Relaxed structures: Al0.375Ga0.625As/In0.4375Ga0.5625P on GaAs(001)

Each layer is strained to the substrate's lattice, and an alloy is one quasirandom cell.

A superlattice of the two layers (Al9As24Ga29In10P24), relaxed in r2SCAN:
96
Lattice="7.9917 0 0 0 7.9917 0 0 0 33.8141" pbc="T T T"
Ga 4.01 4.013 0.732
Ga 7.975 4.012 0.672
Ga 4.011 7.975 0.734
Al 7.975 7.973 0.682
As 1.983 0.002 2.105
As 1.982 3.992 2.105
As 6.008 4.01 2.138
As 6.009 7.975 2.14
Al 1.993 1.998 3.53
Al 5.999 1.998 3.536
Ga 1.992 5.991 3.523
Ga 5.999 5.99 3.56
As 3.994 1.997 4.945
As 0.002 1.995 4.955
As 0.009 5.994 4.967
As 3.987 5.996 4.957
Al 0.003 0.002 6.376
Al 3.993 0.004 6.376
Al 0.004 3.992 6.369
Ga 3.993 3.996 6.373
As 1.996 -0.001 7.79
As 1.994 3.995 7.789
As 5.998 3.996 7.784
As 5.996 7.99 7.786
Ga 1.995 2 9.208
Ga 5.998 2 9.207
Ga 1.995 5.991 9.209
Ga 5.998 5.991 9.209
As 0.002 1.996 10.636
As 3.995 1.998 10.607
As 0.001 5.993 10.638
As 3.996 5.993 10.612
Ga 3.995 0.001 12.018
Ga 3.995 3.994 12.019
Ga 0.003 3.995 12.059
Al 0.003 7.99 12.059
As 5.973 0.013 13.447
As 2.022 0.007 13.459
As 2.026 3.987 13.466
As 5.969 3.982 13.454
Ga 5.951 5.997 14.842
Al 2.046 1.993 14.898
Al 5.948 1.993 14.894
Ga 2.047 5.996 14.871
As 0 1.994 16.2
As 7.979 5.995 16.167
As 3.998 1.988 16.394
As 4.019 6.002 16.351
Ga 4.014 4.015 17.795
In 7.969 4.013 17.81
Ga 4.013 7.97 17.835
In 7.97 7.972 17.817
P 5.878 3.995 19.248
P 2.107 4.086 19.172
P 2.09 7.902 19.211
P 5.898 0.003 19.285
In 2.046 2.016 20.623
Ga 5.933 2.018 20.6
Ga 2.053 5.976 20.579
Ga 5.941 5.978 20.581
P 7.989 5.908 21.83
P 7.872 2.097 21.949
P 4 5.993 21.965
P 4.109 1.996 22.087
Ga 4.025 4.032 23.327
Ga 7.946 4.041 23.302
Ga 4.035 7.953 23.335
In 7.954 7.96 23.328
P 2 4 24.573
P 2.11 0.003 24.669
P 5.975 4.107 24.694
P 5.882 7.887 24.788
In 2.068 2.028 26.164
In 5.938 2.025 26.166
In 2.057 5.97 26.161
Ga 5.938 5.974 26.161
P 7.884 5.989 27.468
P 0.007 2.001 27.591
P 4.109 5.97 27.685
P 4.005 2.014 27.809
In 7.954 7.949 29.04
Ga 4.038 4.03 29.09
In 7.952 4.037 29.052
Ga 4.04 7.951 29.06
P 2.089 4.114 30.42
P 2.095 7.87 30.405
P 5.904 3.999 30.549
P 5.902 7.987 30.535
In 2.027 1.994 31.799
Ga 2.039 5.994 31.836
Ga 5.95 1.996 31.858
Ga 5.958 5.995 31.86
P 0.006 5.999 33.137
P 7.901 1.991 33.208
P 3.994 5.994 33.214
P 4.073 1.996 33.282
